Relaxed structures from a DFT study of a Si dangling bond (backed by two N and one O) near the interface of Si2N2O on Si(001)

They can include metastable forms and reference structures, such as a clean host or a free molecule. Learned potentials proposed many of the starting structures, and made any amorphous part.

A reaction's end (H9N50O25Si161, net moment 1 μB), relaxed in r2SCAN:
245
Lattice="11.5491 0 0 0 11.5491 0 -0.0578 0.2343 28.0609" pbc="T T T"
O 7.343 7.479 0.1
N 11.319 0.255 0.179
N 3.5 3.349 0.355
Si 9.492 3.915 0.713
Si 6.538 11.5 0.673
Si 5.872 7.662 0.843
Si 1.374 0.344 0.911
Si 5.1 3.715 0.918
Si 1.37 7.761 0.913
Si 9.698 0.113 0.99
Si 10.478 7.813 0.99
Si 2.072 4.03 1.139
Si 5.809 1.825 2.104
Si 9.615 5.876 2.073
Si 5.959 9.66 2.098
Si 1.892 9.81 2.05
Si 5.567 5.735 2.167
Si 9.756 9.682 2.25
Si 9.52 2.074 2.255
Si 1.666 2.099 2.419
Si 1.913 5.98 2.372
Si 7.63 5.828 3.432
Si 3.895 9.765 3.381
Si 3.804 1.925 3.485
Si 7.617 2 3.591
Si 11.461 5.78 3.599
Si 7.784 9.625 3.567
Si 0.087 9.75 3.622
Si 11.353 2.051 3.746
Si 3.821 5.935 3.689
Si 3.825 0.053 4.885
Si 3.83 3.888 4.868
Si 7.66 3.952 4.89
Si 7.676 7.71 4.909
Si 11.526 7.768 4.92
Si 3.862 7.902 4.915
Si 7.694 11.589 4.908
Si 11.506 0.082 5.013
Si 11.468 3.955 5.052
Si 5.738 3.944 6.25
Si 1.921 0.078 6.295
Si 5.754 0.067 6.255
Si 9.572 0.053 6.334
Si 1.923 3.902 6.27
Si 9.53 3.945 6.335
Si 1.92 7.79 6.271
Si 5.764 7.807 6.299
Si 9.596 7.753 6.298
Si 5.758 2.015 7.608
Si 1.936 5.832 7.612
Si 5.731 5.847 7.638
Si 1.918 2.003 7.65
Si 9.574 2.003 7.664
Si 9.58 5.845 7.692
Si 1.895 9.703 7.654
Si 5.758 9.729 7.662
Si 9.571 9.681 7.683
Si 3.844 2.027 8.992
Si 7.652 2.011 9.014
Si 11.525 2.006 8.993
Si 0.007 5.804 8.981
Si 3.819 5.822 9.015
Si 7.645 5.838 9.03
Si 3.826 9.718 9.019
Si 11.525 9.694 9.019
Si 7.654 9.725 9.055
Si 0.002 7.726 10.321
Si 3.823 7.758 10.333
Si -0.021 0.098 10.361
Si 3.835 0.13 10.365
Si 7.657 0.122 10.408
Si -0.007 3.903 10.397
Si 3.816 3.907 10.417
Si 7.659 3.905 10.414
Si 7.641 7.768 10.36
Si 9.611 7.731 11.636
Si 9.612 0.108 11.726
Si 1.911 0.166 11.721
Si 5.718 7.727 11.711
Si 1.915 7.761 11.694
Si 5.725 0.13 11.773
Si 1.893 3.9 11.815
Si 5.732 3.883 11.794
Si 9.61 3.895 11.763
Si 9.624 9.657 12.947
Si 1.906 9.744 12.953
Si 5.696 9.678 12.988
Si 5.747 5.816 13.118
Si 1.922 5.873 13.115
Si 9.574 5.861 13.058
Si 9.656 1.983 13.177
Si 1.89 1.998 13.261
Si 5.72 2.011 13.257
Si 7.669 9.544 14.208
Si 3.773 9.698 14.339
Si 0 9.825 14.278
Si 11.492 5.99 14.388
Si 7.735 1.939 14.529
Si 3.852 5.8 14.512
Si 7.678 5.777 14.471
Si 3.79 1.986 14.71
Si 11.516 2.039 14.69
Si 7.662 11.369 15.598
Si 7.601 7.749 15.734
Si 3.779 7.803 15.72
Si -0.019 7.996 15.664
Si 0.002 4.188 15.847
Si 7.823 3.888 15.904
Si 3.799 11.441 15.91
Si 11.44 11.492 15.939
Si 3.81 4.001 16.091
Si 9.561 8.218 16.908
Si 5.848 10.691 16.898
Si 1.855 7.864 17.079
Si 5.652 8.174 17.063
Si 5.902 3.668 17.23
Si 9.371 11.118 17.169
Si 9.74 4.416 17.321
Si 1.799 4.64 17.325
Si 1.828 11.104 17.253
O 9.302 1.005 18.008
N 1.687 6.3 18.026
N 1.905 9.444 17.976
N 9.107 9.587 18.053
N 6.097 2.192 18.265
H 10.081 3.345 18.282
O 5.321 7.262 18.432
O 1.488 3.503 18.49
Si 9.772 6.577 18.463
N 1.935 0.66 18.598
N 6.318 4.691 18.627
Si 6.164 0.494 18.727
N 8.262 7.15 19.09
Si 1.731 2.202 19.416
Si 5.507 5.972 19.424
Si 8.863 1.455 19.492
Si 6.655 3.262 19.509
Si 8.303 8.845 19.478
N 11.021 7.037 19.648
N 4.864 11.212 19.606
Si 3.32 0.341 19.705
Si 1.117 6.548 19.681
Si 1.655 9.45 19.68
N 7.508 0.476 19.877
H 7.918 6.67 19.918
O 6.82 9.384 19.93
N 3.379 2.05 19.955
N 8.255 3.014 19.973
N 4.113 5.129 19.996
O 0.077 9.649 20.026
N 2.107 7.904 20.333
O 10.133 1.159 20.456
N 2.517 10.629 20.596
Si 4.125 3.405 20.663
Si 10.846 8.396 20.722
Si 5.516 10.009 20.749
O 5.719 3.114 20.846
N 1.343 5.302 20.779
O 6.275 6.468 20.831
N 0.818 2.474 20.94
N 9.227 8.783 20.945
Si 3.002 5.461 21.242
N 4.731 8.584 21.427
Si 7.501 0.334 21.594
Si 10.86 2.052 21.604
Si 8.446 3.261 21.69
O 10.059 3.482 21.8
Si 1.345 3.891 21.784
Si 3.079 8.118 21.799
N 3.063 3.867 21.878
N 6.033 11.133 21.99
H 7.708 4.437 22.13
Si 5.91 7.446 22.106
O -0.027 8.194 22.19
Si 2.432 10.767 22.271
N 8.721 10.974 22.338
N 8.047 1.767 22.494
N 3.054 6.573 22.512
Si 8.682 9.291 22.483
N 7.166 8.474 22.747
O 3.616 11.736 22.694
O 1.088 11.392 22.87
N 2.593 9.247 22.975
Si 5.131 0.329 23.213
N 10.768 1.403 23.23
Si 9.144 0.709 23.414
N 5.166 2.041 23.388
H 6.046 2.538 23.425
N 0.804 4.251 23.43
N 5.381 6.381 23.462
H 6.784 8.81 23.632
Si 11.083 8.073 23.747
Si 0.829 1.054 23.915
O 7.944 6.056 23.868
N 10.526 6.494 23.933
N 9.722 9.123 23.922
N 2.199 2.117 23.975
Si 3.772 5.982 23.992
Si 3.873 2.612 24.311
Si 11.317 5.098 24.413
N 3.485 4.322 24.453
Si 6.522 5.954 24.61
Si 2.121 9.425 24.615
Si 1.881 3.676 24.676
Si 9.207 5.938 24.826
N 5.391 11.357 24.81
N 0.854 8.229 24.853
N 8.511 11.563 24.903
N 9.875 4.35 25.015
H 5.213 10.408 25.11
O 6.545 4.45 25.216
Si 9.184 10.03 25.286
N 3.217 6.829 25.393
O 0.599 0.607 25.46
O 3.369 9.37 25.732
O 6.425 7.087 25.782
N 0.691 5.526 25.855
Si 1.518 6.99 25.867
N 4.128 2.079 25.979
Si 5.414 0.97 26.069
N 6.863 1.947 26.139
O 8.046 9.183 26.098
O 8.914 6.684 26.243
N 9.81 1.731 26.303
N 1.618 3.225 26.341
O 10.367 10.485 26.316
Si 8.263 0.981 26.365
Si 9.767 3.426 26.441
Si 10.984 0.459 26.55
Si 6.874 3.613 26.593
Si 7.688 7.695 26.603
Si 3.531 7.999 26.631
H 1.654 10.446 26.933
H 1.073 10.03 27.133
Si 2.94 2.438 27.153
Si 0.796 4.423 27.255
N 8.37 3.87 27.357
N 1.996 7.653 27.397
O 5.447 11.651 27.457
O 5.787 4.236 27.576
H 10.02 8.19 27.638
N 10.785 3.99 27.692
O 4.718 8.11 27.692
O 2.412 1.025 27.816
N 8.141 0.302 28.007

A reaction's end (H9N50O25Si161, net moment 1 μB), relaxed in r2SCAN:
245
Lattice="11.5491 0 0 0 11.5491 0 -0.0578 0.2343 28.0609" pbc="T T T"
O 7.34 7.45 0.094
N 11.319 0.262 0.182
N 3.5 3.329 0.354
Si 1.116 8.323 0.41
Si 9.487 3.925 0.707
Si 6.535 11.484 0.674
Si 1.376 0.358 0.919
Si 5.1 3.696 0.919
Si 5.885 7.616 0.865
Si 9.693 0.119 0.992
Si 10.375 7.838 0.97
Si 2.087 4.054 1.119
Si 5.813 1.81 2.104
Si 9.618 5.88 2.072
Si 5.964 9.637 2.092
Si 1.903 9.835 2.077
Si 9.52 2.085 2.248
Si 5.588 5.701 2.191
Si 9.746 9.701 2.269
Si 1.669 2.125 2.413
Si 1.963 5.956 2.396
Si 7.646 5.817 3.449
Si 3.908 9.744 3.383
Si 3.805 1.923 3.481
Si 7.621 2 3.591
Si 11.482 5.816 3.57
Si 7.776 9.63 3.579
Si 0.088 9.764 3.625
Si 11.356 2.069 3.737
Si 3.849 5.917 3.715
Si 3.824 0.046 4.88
Si 7.692 0.045 4.913
Si 3.845 3.867 4.887
Si 7.673 3.944 4.901
Si 7.684 7.709 4.914
Si 11.537 7.782 4.918
Si 3.874 7.892 4.926
Si 11.508 0.098 5.01
Si 11.482 3.977 5.035
Si 1.923 0.08 6.292
Si 5.752 0.068 6.257
Si 9.576 0.058 6.333
Si 1.928 3.904 6.268
Si 5.754 3.938 6.263
Si 9.548 3.95 6.333
Si 1.927 7.79 6.274
Si 5.776 7.805 6.308
Si 9.607 7.754 6.298
Si 1.922 2.004 7.65
Si 5.764 2.01 7.618
Si 1.942 5.832 7.614
Si 5.739 5.845 7.644
Si 9.585 2.006 7.664
Si 9.588 5.847 7.693
Si 1.9 9.706 7.654
Si 5.765 9.73 7.665
Si 9.579 9.684 7.681
Si -0.018 2.004 8.996
Si 3.846 2.03 8.995
Si 7.663 2.01 9.017
Si 0.013 5.804 8.983
Si 3.824 5.822 9.017
Si 7.653 5.837 9.033
Si -0.018 9.695 9.019
Si 3.831 9.72 9.019
Si 7.662 9.726 9.054
Si 0.007 7.725 10.321
Si 3.827 7.759 10.332
Si -0.015 0.096 10.363
Si 3.839 0.131 10.366
Si 7.666 0.121 10.41
Si -0.003 3.902 10.398
Si 3.819 3.909 10.42
Si 7.665 3.904 10.416
Si 7.647 7.769 10.36
Si 9.617 7.729 11.636
Si 9.619 0.106 11.729
Si 1.915 0.166 11.723
Si 5.723 7.727 11.709
Si 1.919 7.761 11.694
Si 5.731 0.13 11.772
Si 1.896 3.9 11.816
Si 5.737 3.882 11.794
Si 9.616 3.893 11.765
Si 9.629 9.655 12.948
Si 1.908 9.744 12.953
Si 5.699 9.678 12.987
Si 5.751 5.816 13.117
Si 1.924 5.873 13.115
Si 9.578 5.86 13.059
Si 9.661 1.981 13.179
Si 1.892 1.997 13.262
Si 5.724 2.01 13.257
Si 7.671 9.54 14.205
Si 3.775 9.698 14.338
Si 0.003 9.824 14.28
Si 11.495 5.991 14.389
Si 7.738 1.936 14.528
Si 3.854 5.8 14.509
Si 7.681 5.774 14.471
Si -0.029 2.038 14.693
Si 3.791 1.984 14.709
Si 7.662 11.365 15.594
Si 7.603 7.747 15.733
Si 3.779 7.802 15.718
Si -0.017 7.995 15.667
Si 0.003 4.188 15.849
Si 7.825 3.885 15.904
Si 3.799 11.44 15.91
Si 11.441 11.49 15.942
Si 3.809 4.002 16.085
Si 9.562 8.217 16.91
Si 5.848 10.687 16.893
Si 1.857 7.862 17.082
Si 5.653 8.173 17.059
Si 5.899 3.664 17.223
Si 9.368 11.114 17.167
Si 9.741 4.414 17.323
Si 1.801 4.639 17.326
Si 1.829 11.098 17.257
O 9.289 1.004 18
N 1.688 6.3 18.028
N 1.909 9.44 17.981
N 9.105 9.586 18.054
N 6.086 2.188 18.259
H 10.085 3.343 18.283
O 5.319 7.261 18.426
O 1.495 3.495 18.484
Si 9.773 6.577 18.466
N 1.929 0.648 18.605
N 6.313 4.688 18.619
Si 6.154 0.489 18.723
N 8.262 7.149 19.09
Si 1.728 2.195 19.414
Si 5.503 5.97 19.416
Si 8.851 1.451 19.484
Si 6.646 3.258 19.5
Si 8.302 8.844 19.48
N 11.021 7.041 19.649
N 4.857 11.202 19.601
Si 3.315 0.333 19.713
Si 1.115 6.55 19.682
Si 1.656 9.448 19.686
N 7.497 0.471 19.872
H 7.915 6.668 19.915
O 6.816 9.378 19.931
N 3.375 2.042 19.957
N 8.245 3.011 19.962
N 4.109 5.126 19.989
O 0.077 9.651 20.025
N 2.104 7.904 20.342
O 10.122 1.156 20.444
N 2.519 10.62 20.612
Si 4.12 3.401 20.656
Si 10.848 8.399 20.725
Si 5.51 10.001 20.747
O 5.713 3.112 20.84
N 1.338 5.298 20.773
O 6.274 6.466 20.821
N 0.808 2.473 20.929
N 9.228 8.783 20.946
Si 2.997 5.46 21.233
N 4.727 8.578 21.43
Si 7.488 0.331 21.589
Si 10.846 2.056 21.589
Si 8.432 3.261 21.678
O 10.045 3.486 21.782
Si 1.341 3.885 21.775
Si 3.076 8.119 21.811
N 3.058 3.865 21.868
N 6.021 11.127 21.987
H 7.695 4.436 22.117
Si 5.911 7.44 22.1
O -0.022 8.204 22.193
Si 2.414 10.764 22.287
N 8.708 10.973 22.338
N 8.032 1.767 22.483
N 3.052 6.566 22.509
Si 8.682 9.289 22.485
N 7.166 8.469 22.745
O 3.603 11.722 22.723
O 1.064 11.406 22.848
N 2.597 9.246 22.998
Si 5.125 0.314 23.219
N 10.745 1.414 23.214
Si 9.127 0.715 23.407
N 5.156 2.025 23.384
H 6.032 2.528 23.426
N 0.796 4.237 23.415
N 5.385 6.363 23.446
H 6.779 8.806 23.628
Si 11.096 8.074 23.753
Si 0.801 1.07 23.895
O 7.944 6.052 23.854
N 10.529 6.494 23.924
N 9.729 9.125 23.925
N 2.181 2.114 23.965
Si 3.782 5.948 23.972
Si 3.854 2.589 24.3
N 3.483 4.297 24.438
Si 11.305 5.083 24.39
Si 6.524 5.953 24.601
Si 1.871 3.676 24.677
Si 2.193 9.348 24.657
Si 9.206 5.942 24.812
N 5.396 11.343 24.816
N 0.88 8.199 24.856
N 8.497 11.574 24.899
N 9.862 4.349 25.001
H 1.784 10.688 24.951
H 5.234 10.393 25.122
O 6.542 4.453 25.214
Si 9.176 10.04 25.281
N 3.233 6.767 25.383
O 0.549 0.692 25.456
N 0.701 5.485 25.821
Si 1.539 6.941 25.842
O 6.427 7.093 25.766
O 3.432 9.278 25.772
N 4.114 2.059 25.97
Si 5.406 0.961 26.071
N 6.848 1.95 26.148
O 8.033 9.19 26.087
O 8.915 6.689 26.227
N 9.782 1.745 26.323
N 1.621 3.211 26.345
O 10.356 10.511 26.303
Si 8.247 0.983 26.369
Si 9.751 3.439 26.436
Si 10.964 0.482 26.556
Si 6.864 3.619 26.594
Si 7.688 7.698 26.597
Si 3.555 7.901 26.65
Si 2.935 2.416 27.15
Si 0.794 4.412 27.246
N 8.36 3.891 27.356
N 2.013 7.551 27.396
H 0.634 9.65 27.547
O 5.441 11.645 27.461
O 5.775 4.242 27.575
N 10.778 4.003 27.681
O 4.719 8.009 27.728
H 9.744 8.274 27.692
O 2.41 1.001 27.81
N 8.134 0.294 28.009

A reaction's end (H9N50O25Si161, net moment 1 μB), relaxed in r2SCAN:
245
Lattice="11.5491 0 0 0 11.5491 0 -0.0578 0.2343 28.0609" pbc="T T T"
O 7.329 7.474 0.094
N 11.342 0.219 0.174
N 3.513 3.37 0.368
Si 9.498 3.911 0.722
Si 6.541 11.5 0.672
Si 5.86 7.654 0.841
Si 1.394 0.346 0.902
Si 5.112 3.725 0.936
Si 1.344 7.766 0.903
Si 9.709 0.098 0.988
Si 10.461 7.808 0.992
Si 2.075 4.039 1.144
Si 1.899 9.809 2.031
Si 5.816 1.824 2.108
Si 9.614 5.871 2.081
Si 5.956 9.656 2.09
Si 5.571 5.739 2.182
Si 9.531 2.064 2.252
Si 9.752 9.676 2.253
Si 1.672 2.1 2.417
Si 1.908 5.991 2.371
Si 7.633 5.826 3.44
Si 3.894 9.761 3.375
Si 3.808 1.924 3.485
Si 7.627 1.994 3.591
Si 11.463 5.78 3.603
Si 7.779 9.623 3.565
Si 0.092 9.75 3.611
Si 11.36 2.049 3.746
Si 3.816 5.937 3.692
Si 3.825 0.049 4.882
Si 3.83 3.887 4.868
Si 7.665 3.946 4.891
Si 7.678 7.71 4.911
Si 11.53 7.771 4.918
Si 3.863 7.903 4.916
Si 7.694 11.585 4.908
Si 11.51 0.078 5.009
Si 11.47 3.953 5.052
Si 5.74 3.942 6.248
Si 1.923 0.075 6.294
Si 5.753 0.064 6.253
Si 1.925 3.9 6.27
Si 9.534 3.943 6.335
Si 1.921 7.79 6.272
Si 5.766 7.806 6.299
Si 9.6 7.756 6.297
Si 9.575 11.598 6.331
Si 1.919 2.001 7.649
Si 5.758 2.013 7.606
Si 1.937 5.831 7.612
Si 5.733 5.845 7.636
Si 9.576 1.999 7.662
Si 9.583 5.845 7.689
Si 1.896 9.703 7.656
Si 5.76 9.728 7.663
Si 9.573 9.681 7.685
Si 3.844 2.026 8.992
Si 7.653 2.008 9.012
Si 11.526 2.004 8.993
Si 0.008 5.804 8.981
Si 3.821 5.82 9.014
Si 7.647 5.837 9.028
Si 3.827 9.717 9.019
Si 11.527 9.694 9.02
Si 7.655 9.724 9.054
Si 0.003 7.724 10.321
Si 3.824 7.757 10.332
Si -0.02 0.097 10.362
Si 3.835 0.129 10.364
Si 7.657 0.121 10.407
Si -0.007 3.901 10.396
Si 3.816 3.906 10.415
Si 7.66 3.904 10.412
Si 7.642 7.767 10.359
Si 9.612 7.729 11.635
Si 9.612 0.107 11.726
Si 1.911 0.166 11.721
Si 5.719 7.726 11.71
Si 1.916 7.76 11.694
Si 5.725 0.129 11.772
Si 1.893 3.899 11.814
Si 5.733 3.882 11.792
Si 9.611 3.894 11.762
Si 9.624 9.656 12.946
Si 1.906 9.743 12.952
Si 5.695 9.678 12.987
Si 5.746 5.815 13.116
Si 1.922 5.872 13.115
Si 9.574 5.86 13.057
Si 9.656 1.982 13.177
Si 1.889 1.997 13.261
Si 5.72 2.011 13.255
Si 7.668 9.544 14.205
Si 3.772 9.698 14.338
Si 0 9.824 14.277
Si 11.492 5.99 14.388
Si 7.734 1.938 14.527
Si 3.851 5.8 14.511
Si 7.677 5.775 14.47
Si 3.789 1.985 14.709
Si 11.516 2.038 14.689
Si 7.661 11.368 15.596
Si 7.597 7.749 15.731
Si 3.776 7.803 15.72
Si -0.021 7.995 15.665
Si 0.002 4.186 15.846
Si 7.821 3.887 15.903
Si 3.798 11.441 15.91
Si 11.439 11.491 15.938
Si 3.809 4.001 16.089
Si 9.557 8.219 16.904
Si 5.847 10.691 16.897
Si 1.853 7.864 17.081
Si 5.649 8.174 17.062
Si 5.901 3.667 17.229
Si 9.369 11.117 17.167
Si 9.738 4.414 17.319
Si 1.798 4.639 17.324
Si 1.826 11.102 17.255
O 9.301 1.006 18.004
N 1.687 6.299 18.025
N 1.902 9.444 17.98
N 9.102 9.586 18.051
N 6.095 2.191 18.264
H 10.079 3.347 18.283
O 5.317 7.261 18.43
O 1.49 3.5 18.488
Si 9.766 6.576 18.457
N 1.932 0.656 18.6
N 6.315 4.691 18.627
Si 6.162 0.493 18.727
N 8.256 7.149 19.085
Si 1.73 2.2 19.415
Si 5.502 5.972 19.423
Si 8.861 1.454 19.488
Si 6.652 3.261 19.508
Si 8.296 8.843 19.474
N 11.017 7.039 19.637
N 4.861 11.211 19.606
Si 3.318 0.339 19.706
Si 1.112 6.548 19.678
Si 1.653 9.451 19.686
N 7.509 0.472 19.873
H 7.913 6.668 19.912
O 6.813 9.38 19.929
N 3.377 2.047 19.956
N 8.252 3.012 19.972
N 4.108 5.129 19.994
O 0.075 9.65 20.034
N 2.103 7.903 20.332
O 10.13 1.157 20.452
N 2.52 10.628 20.605
Si 4.121 3.405 20.661
Si 10.839 8.392 20.716
Si 5.512 10.008 20.749
O 5.715 3.116 20.844
N 1.336 5.301 20.777
O 6.267 6.471 20.831
N 0.815 2.473 20.935
N 9.221 8.78 20.94
Si 2.995 5.461 21.24
N 4.722 8.588 21.432
Si 7.506 0.329 21.59
Si 10.858 2.051 21.6
Si 8.444 3.257 21.689
O 10.056 3.481 21.796
Si 1.34 3.889 21.781
Si 3.069 8.117 21.802
N 3.057 3.867 21.873
N 6.036 11.135 21.986
H 7.704 4.43 22.131
Si 5.901 7.448 22.107
O -0.041 8.17 22.182
Si 2.435 10.761 22.282
N 8.723 10.968 22.338
N 8.049 1.761 22.493
N 3.045 6.572 22.511
Si 8.677 9.285 22.481
N 7.161 8.47 22.747
O 3.626 11.711 22.729
O 1.097 11.401 22.872
N 2.571 9.237 22.981
Si 5.147 0.336 23.214
N 10.769 1.404 23.225
Si 9.149 0.704 23.413
N 5.166 2.049 23.378
H 6.046 2.546 23.412
N 0.796 4.236 23.428
N 5.369 6.386 23.464
H 6.788 8.794 23.641
Si 11.062 8.037 23.735
Si 0.83 1.06 23.914
O 7.926 6.043 23.864
N 10.501 6.461 23.917
N 9.716 9.105 23.918
N 2.207 2.118 23.984
Si 3.761 5.983 23.991
Si 3.883 2.63 24.312
N 3.479 4.327 24.438
Si 11.297 5.072 24.407
Si 6.506 5.957 24.613
Si 2.07 9.388 24.62
Si 1.881 3.678 24.676
Si 9.188 5.914 24.822
N 0.83 8.17 24.837
N 5.44 11.381 24.812
N 8.531 11.557 24.908
N 9.857 4.326 25.017
H 5.268 10.432 25.118
O 6.532 4.46 25.232
Si 9.196 10.017 25.286
H 3.081 11.609 25.259
N 3.199 6.79 25.41
O 0.575 0.609 25.452
O 3.321 9.322 25.734
O 6.415 7.101 25.776
N 0.67 5.497 25.85
Si 1.497 6.958 25.865
H 2.726 11.567 25.898
N 4.181 2.147 25.99
Si 5.439 1.001 26.07
N 6.89 1.96 26.14
O 8.053 9.179 26.1
O 8.9 6.67 26.236
N 9.816 1.721 26.325
N 1.638 3.225 26.346
O 10.385 10.46 26.316
Si 8.273 0.974 26.369
Si 9.767 3.415 26.453
Si 10.982 0.441 26.551
Si 6.88 3.623 26.605
Si 7.683 7.693 26.599
Si 3.503 7.97 26.638
Si 2.971 2.465 27.159
Si 0.798 4.409 27.258
N 8.377 3.873 27.369
N 1.956 7.647 27.39
O 5.452 11.673 27.453
O 5.807 4.249 27.6
H 9.995 8.176 27.642
N 10.791 3.975 27.7
O 4.687 8.08 27.703
O 2.439 1.046 27.82
N 8.146 0.29 28.008

A reaction's end (H9N50O25Si161, net moment 1 μB), relaxed in r2SCAN:
245
Lattice="11.5491 0 0 0 11.5491 0 -0.0578 0.2343 28.0609" pbc="T T T"
O 7.36 7.469 0.1
N 11.312 0.248 0.161
N 3.499 3.353 0.353
H 3.229 9.872 0.616
Si 9.492 3.909 0.709
Si 6.533 11.482 0.673
Si 1.364 0.368 0.881
Si 5.099 3.705 0.922
Si 5.893 7.621 0.861
Si 1.357 7.739 0.898
Si 9.694 0.102 0.978
Si 10.483 7.798 0.99
Si 2.068 4.03 1.132
Si 2.184 9.805 1.74
Si 5.811 1.81 2.101
Si 9.624 5.864 2.078
Si 5.975 9.637 2.103
Si 9.522 2.063 2.248
Si 5.59 5.709 2.191
Si 9.786 9.674 2.24
Si 1.668 2.099 2.415
Si 1.921 5.975 2.372
Si 7.649 5.809 3.448
Si 3.923 9.745 3.408
Si 3.805 1.913 3.483
Si 7.621 1.988 3.587
Si 11.473 5.769 3.601
Si 7.808 9.614 3.562
Si 0.077 9.743 3.647
Si 11.356 2.044 3.741
Si 3.829 5.924 3.692
Si 3.829 0.044 4.889
Si 3.834 3.876 4.868
Si 7.673 3.934 4.897
Si 7.693 7.702 4.909
Si -0.008 7.756 4.922
Si 3.869 7.886 4.928
Si 7.704 11.577 4.903
Si 11.517 0.078 5.016
Si 11.474 3.944 5.053
Si 5.745 3.934 6.249
Si 1.93 0.071 6.301
Si 5.762 0.059 6.253
Si 1.929 3.891 6.271
Si 9.541 3.933 6.341
Si 9.606 7.744 6.303
Si 1.928 7.779 6.28
Si 5.777 7.799 6.301
Si 9.576 11.597 6.336
Si 5.766 2.007 7.608
Si 1.94 5.821 7.616
Si 5.74 5.838 7.637
Si 1.924 1.996 7.655
Si 9.582 1.994 7.671
Si 9.588 5.835 7.695
Si 1.902 9.696 7.657
Si 5.767 9.723 7.662
Si 9.582 9.674 7.683
Si -0.017 1.999 8.998
Si 3.852 2.021 8.993
Si 7.658 2.005 9.017
Si 0.013 5.796 8.985
Si 3.827 5.815 9.014
Si 7.651 5.831 9.031
Si -0.016 9.689 9.021
Si 3.834 9.713 9.019
Si 7.662 9.72 9.054
Si 0.008 7.72 10.322
Si 3.829 7.753 10.331
Si -0.014 0.092 10.364
Si 3.841 0.125 10.365
Si 7.663 0.117 10.409
Si -0.003 3.896 10.401
Si 3.822 3.903 10.417
Si 7.664 3.9 10.416
Si 7.647 7.763 10.358
Si 9.617 7.727 11.635
Si 9.618 0.105 11.727
Si 1.917 0.163 11.722
Si 5.724 7.724 11.709
Si 1.921 7.758 11.693
Si 5.731 0.127 11.773
Si 1.898 3.897 11.815
Si 5.737 3.88 11.794
Si 9.615 3.891 11.765
Si 9.628 9.654 12.946
Si 1.909 9.741 12.952
Si 5.699 9.675 12.986
Si 5.751 5.814 13.117
Si 1.926 5.871 13.114
Si 9.578 5.859 13.058
Si 9.66 1.98 13.179
Si 1.894 1.996 13.261
Si 5.725 2.009 13.256
Si 7.672 9.541 14.204
Si 3.776 9.699 14.337
Si 0.003 9.825 14.277
Si 11.496 5.991 14.387
Si 7.738 1.938 14.528
Si 3.855 5.801 14.509
Si 7.682 5.775 14.471
Si -0.029 2.04 14.69
Si 3.793 1.986 14.708
Si 7.663 11.366 15.592
Si 7.602 7.749 15.732
Si 3.78 7.805 15.718
Si -0.018 7.997 15.664
Si 0.003 4.19 15.847
Si 7.825 3.887 15.904
Si 3.8 11.443 15.908
Si 11.441 11.493 15.938
Si 3.809 4.004 16.086
Si 9.561 8.221 16.906
Si 5.849 10.693 16.894
Si 1.857 7.868 17.077
Si 5.653 8.178 17.06
Si 5.899 3.671 17.224
Si 9.369 11.119 17.165
Si 9.742 4.417 17.322
Si 1.801 4.646 17.324
Si 1.829 11.107 17.252
O 9.289 1.009 17.997
N 1.689 6.306 18.024
N 1.908 9.447 17.975
N 9.105 9.589 18.051
N 6.088 2.196 18.259
H 10.085 3.348 18.284
O 5.32 7.269 18.429
O 1.493 3.507 18.486
Si 9.771 6.581 18.462
N 1.931 0.66 18.599
N 6.312 4.696 18.62
Si 6.157 0.497 18.722
N 8.26 7.153 19.089
Si 1.728 2.205 19.413
Si 5.504 5.978 19.419
Si 8.852 1.46 19.482
Si 6.646 3.266 19.502
Si 8.301 8.848 19.476
N 11.021 7.048 19.641
N 4.859 11.213 19.602
Si 3.317 0.343 19.706
Si 1.115 6.559 19.677
Si 1.655 9.457 19.679
N 7.501 0.479 19.871
H 7.916 6.672 19.915
O 6.817 9.386 19.926
N 3.374 2.052 19.955
N 8.245 3.018 19.964
N 4.108 5.136 19.988
O 0.076 9.659 20.019
N 2.105 7.913 20.335
O 10.125 1.166 20.44
N 2.518 10.63 20.602
Si 4.119 3.412 20.655
Si 10.847 8.406 20.717
Si 5.513 10.011 20.744
O 5.712 3.122 20.84
N 1.337 5.313 20.774
O 6.271 6.473 20.828
N 0.808 2.486 20.93
N 9.227 8.789 20.941
Si 2.997 5.471 21.234
N 4.728 8.589 21.426
Si 7.494 0.337 21.588
Si 10.848 2.065 21.587
Si 8.435 3.267 21.68
O 10.048 3.495 21.782
Si 1.338 3.901 21.774
Si 3.076 8.13 21.803
N 3.054 3.876 21.866
N 6.028 11.134 21.986
H 7.695 4.441 22.121
Si 5.908 7.452 22.103
O -0.02 8.206 22.182
Si 2.42 10.776 22.276
N 8.716 10.979 22.333
N 8.038 1.772 22.486
N 3.052 6.58 22.508
Si 8.683 9.295 22.48
N 7.165 8.48 22.743
O 3.61 11.734 22.706
O 1.071 11.418 22.841
N 2.598 9.259 22.988
Si 5.129 0.323 23.214
N 10.752 1.422 23.211
Si 9.136 0.717 23.406
N 5.17 2.034 23.377
H 6.05 2.53 23.416
N 0.801 4.259 23.423
N 5.379 6.389 23.46
H 6.779 8.821 23.625
Si 11.097 8.077 23.741
Si 0.813 1.083 23.886
O 7.94 6.06 23.855
N 10.526 6.499 23.918
N 9.73 9.126 23.914
N 2.2 2.122 23.952
Si 3.772 5.974 23.982
Si 3.875 2.608 24.294
N 3.494 4.315 24.426
Si 11.308 5.1 24.407
Si 6.522 5.968 24.607
Si 2.198 9.359 24.645
Si 1.888 3.679 24.652
Si 9.205 5.946 24.81
N 0.874 8.223 24.842
N 5.389 11.354 24.813
H 1.795 10.701 24.946
N 8.513 11.565 24.9
N 9.863 4.352 25.001
H 5.2 10.409 25.12
O 6.54 4.467 25.221
Si 9.202 10.035 25.28
N 3.2 6.784 25.394
O 0.564 0.719 25.45
O 3.45 9.288 25.75
O 6.437 7.113 25.769
N 0.648 5.539 25.86
Si 1.504 6.978 25.86
N 4.127 2.086 25.965
Si 5.407 0.972 26.069
N 6.854 1.953 26.139
O 8.077 9.192 26.113
O 8.919 6.687 26.23
N 9.782 1.742 26.31
N 1.632 3.261 26.32
O 10.41 10.495 26.28
Si 8.248 0.98 26.363
Si 9.753 3.437 26.432
Si 10.969 0.485 26.534
Si 6.867 3.621 26.593
Si 7.701 7.703 26.601
Si 3.542 7.928 26.654
Si 2.939 2.46 27.133
Si 0.787 4.431 27.244
N 8.363 3.885 27.356
N 1.98 7.632 27.386
O 5.442 11.655 27.457
O 5.78 4.237 27.579
H 10.022 8.178 27.64
N 10.782 3.981 27.684
O 4.722 7.972 27.721
O 2.38 1.059 27.777
N 8.136 0.288 28.001
